Relaxed surfaces of Ca2Ba2Hf2O9 (P21)

Miller indices refer to the conventional cell with roughly a = 14.0 Å, b = 5.8 Å, c = 5.7 Å, beta = 90.3°. A slab's termination, or an adsorbate's site, needn't be the most stable one. Unless it was free, the lattice is the bulk crystal's, which may come from another functional.

A (100) slab (4 Ba, 4 Ca, 4 Hf and 18 O atoms), relaxed in r2SCAN with the first 14 atoms held:
30
Lattice="5.6822 0 0 0 5.7374 0 0 0 27.8168" pbc="T T F"
Ba 1.391 0.203 11.791
O 1.861 2.952 11.803
O 4.043 5.526 11.772
Ca 4.128 3.209 12.103
O 5.355 1.824 13.509
O 0.283 4.658 13.671
Hf 4.257 0.077 13.843
Hf 1.4 2.94 13.829
O 2.537 1.206 14.179
O 3.135 4.076 14.198
O 4.761 0.266 15.836
Ca 1.402 5.556 15.827
Ca 4.28 2.688 15.862
O 0.921 3.135 15.853
O 1.065 5.421 7.923
O 4.229 2.797 8.541
Ba 1.411 3.001 8.992
Ba 4.327 0.085 9.061
O 1.403 5.727 9.326
O 4.681 2.644 9.952
O 2.512 1.163 17.493
O 3.172 4.037 17.523
Hf 4.289 0.059 17.865
Hf 1.425 2.951 17.853
O 5.365 1.81 18.076
O 0.347 4.705 18.205
Ca 1.597 0.378 19.532
O 3.792 0.022 19.849
O 1.705 2.638 19.865
Ba 4.262 3.061 20.022

A (001) slab (8 Ba, 8 Ca, 8 Hf and 36 O atoms), relaxed in r2SCAN with the first 26 atoms held:
60
Lattice="5.7374 0 0 0 13.7898 0 0 0 26.6152" pbc="T T F"
O 0.084 4.049 11.462
O 5.526 9.724 11.653
Ca 3.209 10.054 11.739
Ca 2.688 0.023 11.905
Hf 0.071 2.021 11.915
Ba 3.071 4.058 11.932
O 2.904 6.602 11.899
Ba 0.134 6.948 11.888
Hf 0.077 11.794 11.875
O 2.575 7.948 12.39
O 0.266 13.785 12.387
O 1.79 2.174 13.033
O 1.824 11.455 12.972
O 4.693 2.335 13.644
O 4.658 11.615 13.582
O 3.135 0.005 14.229
O 5.444 5.842 14.225
Hf 2.946 1.996 14.741
Ba 3.003 6.842 14.727
O 0.035 7.188 14.716
Ba 0.203 9.731 14.683
Hf 2.94 11.768 14.7
Ca 5.556 13.767 14.71
Ca 0.34 3.736 14.876
O 2.657 4.066 14.963
O 2.952 9.741 15.153
O 4.832 12.012 8.098
O 4.905 2.058 8.208
O 2.56 0.093 8.442
Ca 0.287 0.083 8.837
Ba 0.186 9.886 8.946
Ba 3.053 6.603 9.042
O 5.699 7.38 9.048
Hf 3.172 1.948 9.08
O 2.673 3.951 9.092
Hf 3.159 11.979 9.08
Ca 0.361 3.72 9.228
O 2.94 9.963 9.249
O 5.549 5.953 9.341
O 1.259 1.746 10.229
O 1.227 12.092 10.18
O 4.025 1.657 10.845
O 4.023 12.191 10.837
O 1.154 1.599 15.778
O 1.156 12.133 15.77
O 4.096 1.697 16.435
O 4.128 12.044 16.387
O 2.68 7.836 17.275
O 0.072 3.827 17.367
Ca 3.23 10.07 17.387
Hf 0.291 1.811 17.535
O 5.542 9.838 17.523
Hf 0.304 11.842 17.536
O 2.831 6.41 17.567
Ba 0.185 7.187 17.573
Ba 3.055 3.904 17.67
Ca 3.156 13.707 17.778
O 5.428 13.697 18.173
O 2.037 11.732 18.407
O 1.963 1.778 18.517

A (010) slab (8 Ba, 8 Ca, 8 Hf and 36 O atoms), relaxed in r2SCAN with the first 26 atoms held:
60
Lattice="5.6822 0 0 0.0532 13.7897 0 0 0 26.6927" pbc="T T F"
O 4.043 4.072 11.636
O 0.948 7.945 11.554
Ca 1.402 0.017 11.667
Hf 4.257 2.001 11.925
O 1.434 6.596 11.883
O 3.874 9.748 11.931
Hf 4.335 11.774 11.919
Ba 4.289 6.847 11.982
O 4.761 0.008 12.114
Ba 1.391 4.053 12.05
Ca 1.607 10.048 12.188
O 2.537 1.665 13.054
O 2.6 12.143 13.055
O 5.452 11.616 13.637
O 5.355 2.336 13.672
O 4.787 5.845 14.423
O 1.692 9.717 14.505
Ca 4.333 13.772 14.535
Hf 1.4 2.016 14.788
O 1.861 4.042 14.8
O 4.302 7.193 14.752
Hf 1.478 11.788 14.794
Ba 1.446 6.942 14.85
Ba 4.344 9.737 14.919
O 0.974 13.781 14.982
Ca 4.128 3.742 15.057
O 5.119 2.126 8.196
O 5.222 12.077 8.186
O 1.709 0.114 8.588
O 1.697 10.008 8.622
Ca 4.016 0.124 8.858
Hf 1.185 2.074 9.024
O 1.761 4.011 9.046
Ba 4.222 9.895 8.991
Hf 1.279 11.887 9.025
Ba 1.385 6.856 9.114
O 4.294 7.386 9.207
Ca 4.007 3.795 9.307
O 4.631 5.986 9.476
O 3.08 1.767 10.277
O 3.112 12.15 10.277
O 0.346 1.987 10.814
O 0.417 11.619 10.836
O 3.213 1.617 15.872
O 3.256 12.136 15.897
O 0.339 2.132 16.573
O 0.393 11.465 16.595
O 1.09 7.929 17.322
Ca 1.362 0.005 17.517
O 4.148 3.965 17.501
O 1.355 6.5 17.541
Hf 4.131 1.868 17.593
Ba 4.323 7.029 17.558
O 3.966 9.746 17.629
Hf 4.182 11.854 17.612
Ca 1.664 10.081 17.809
Ba 1.452 3.953 17.854
O 4.884 13.745 17.999
O 2.483 1.767 18.606
O 2.506 11.982 18.593

A (100) slab (8 Ba, 8 Ca, 8 Hf and 36 O atoms), relaxed in r2SCAN with the first 26 atoms held:
60
Lattice="5.6822 0 0 0 11.4748 0 0 0 29.5897" pbc="T T F"
Ca 4.128 3.209 12.103
Ca 4.128 8.946 12.103
O 5.355 1.824 13.509
O 5.355 7.562 13.509
O 0.283 4.658 13.671
O 0.283 10.396 13.671
Hf 4.257 0.077 13.843
Hf 1.4 2.94 13.829
Hf 4.257 5.815 13.843
Hf 1.4 8.678 13.829
O 2.537 1.206 14.179
O 3.135 4.076 14.198
O 2.537 6.944 14.179
O 3.135 9.814 14.198
O 4.761 0.266 15.836
Ca 1.402 5.556 15.827
O 4.761 6.003 15.836
Ca 1.402 11.294 15.827
Ca 4.28 2.688 15.862
O 0.921 3.135 15.853
Ca 4.28 8.425 15.862
O 0.921 8.872 15.853
O 2.547 1.208 17.491
O 3.146 4.075 17.51
O 2.547 6.945 17.491
O 3.146 9.812 17.51
O 1.075 5.324 7.961
O 4.287 2.747 8.494
O 4.362 8.602 8.454
Ba 1.451 2.951 9.07
Ba 4.362 5.821 9.05
Ba 1.479 8.796 9.146
Ba 4.321 0.072 9.172
O 1.342 11.346 9.196
O 1.412 5.71 9.345
O 4.607 2.697 9.945
O 4.563 8.486 9.92
Ba 1.385 0.211 11.752
O 1.84 2.972 11.798
O 4.067 5.54 11.766
Ba 1.412 5.922 11.815
O 1.841 8.704 11.795
O 4.048 11.277 11.785
Hf 4.266 0.067 17.773
Hf 1.438 2.977 17.872
Hf 4.297 5.804 17.887
Hf 1.425 8.689 17.874
O 5.387 1.77 18.117
O 5.37 7.562 18.093
O 0.361 4.726 18.188
O 0.293 10.443 18.199
Ca 1.326 0.435 19.65
Ca 1.62 6.115 19.55
O 3.713 0.066 19.891
O 1.71 2.69 19.868
O 3.805 5.753 19.858
O 1.728 8.387 19.864
Ba 4.267 2.995 20.11
Ba 4.326 8.856 20.086
O 4.915 0.19 20.759

A (011) slab (12 Ba, 12 Ca, 12 Hf and 54 O atoms), relaxed in r2SCAN with the first 30 atoms held:
90
Lattice="8.075 0 0 0.0375 13.7897 0 0 0 26.6191" pbc="T T F"
O 3.108 12.128 11.937
O 3.064 1.651 11.955
O 1.041 9.721 12.004
O 1.369 4.045 12.076
O 5.578 0.011 12.151
O 4.733 4.075 12.337
Hf 5.14 11.776 12.349
Hf 1.036 2.019 12.389
Hf 5.089 2.004 12.382
Ba 5.152 6.85 12.412
Ba 1.113 6.945 12.414
Hf 1.095 11.791 12.364
O 4.824 9.75 12.68
O 7.103 2.337 12.832
O 7.147 11.618 12.764
O 0.875 13.783 12.861
O 7.237 5.844 13.773
Ca 2.897 0.015 14.223
Ca 6.997 13.77 14.197
O 4.68 1.662 14.398
O 1.471 2.17 14.392
O 3.072 6.593 14.371
O 7.129 7.191 14.354
Ba 7.277 9.734 14.448
O 1.564 11.451 14.373
O 4.726 12.14 14.382
Ba 3.161 4.05 14.512
O 2.497 7.941 14.488
Ca 3.411 10.045 14.472
Ca 7.223 3.738 14.682
O 7.222 11.788 7.804
O 7.211 2.136 7.894
O 1.304 0.054 8.317
Ba 5.705 7.063 8.337
Ba 1.802 6.425 8.398
Hf 5.31 11.638 8.42
Hf 1.069 11.786 8.408
Hf 1.034 2.056 8.529
Hf 5.244 2.217 8.463
O 3.22 11.734 8.49
O 5.215 4.204 8.559
O 5.349 9.556 8.556
O 3.175 2.079 8.726
O 1.081 9.784 8.736
O 5.226 13.762 8.663
O 1.28 4.121 8.862
O 7.884 6.851 9.728
Ca 3.178 0.007 9.882
O 3.881 6.126 9.921
Ca 6.948 -0.001 10.209
Ca 7.464 9.825 10.236
Ba 3.175 9.751 10.303
O 0.632 12.053 10.33
O 0.523 1.745 10.397
O 5.598 2.114 10.375
O 5.666 11.571 10.357
Ca 3.186 3.835 10.454
Ba 7.197 4.223 10.52
O 3.005 7.09 10.63
O 6.915 7.398 10.676
O 7.197 12.122 16.043
O 5.536 4.004 16.135
O 5.036 9.751 16.132
O 7.136 1.553 16.239
O 1.567 13.787 16.204
Hf 1.076 2.024 16.407
O 0.673 4.038 16.427
Hf 1.185 11.726 16.397
Hf 5.164 11.805 16.441
Hf 5.097 2.014 16.482
Ba 5.171 6.757 16.455
O 3.106 2.336 16.623
Ba 1.073 6.891 16.554
O 0.993 9.734 16.751
O 3.161 11.699 16.926
O 4.924 0.008 17.045
O 3.125 5.731 17.914
Ca 7.17 13.572 18.012
Ca 2.8 0.001 18.055
O 6.961 7.878 18.081
O 3.18 7.173 18.167
O 7.071 6.433 18.271
Ba 3.526 9.631 18.327
Ca 7.446 10.072 18.302
Ca 3.064 3.528 18.447
O 5.669 11.379 18.391
O 0.734 12.091 18.397
O 1.205 1.883 18.474
O 5.065 2.501 18.51
Ba 7.128 3.966 18.453
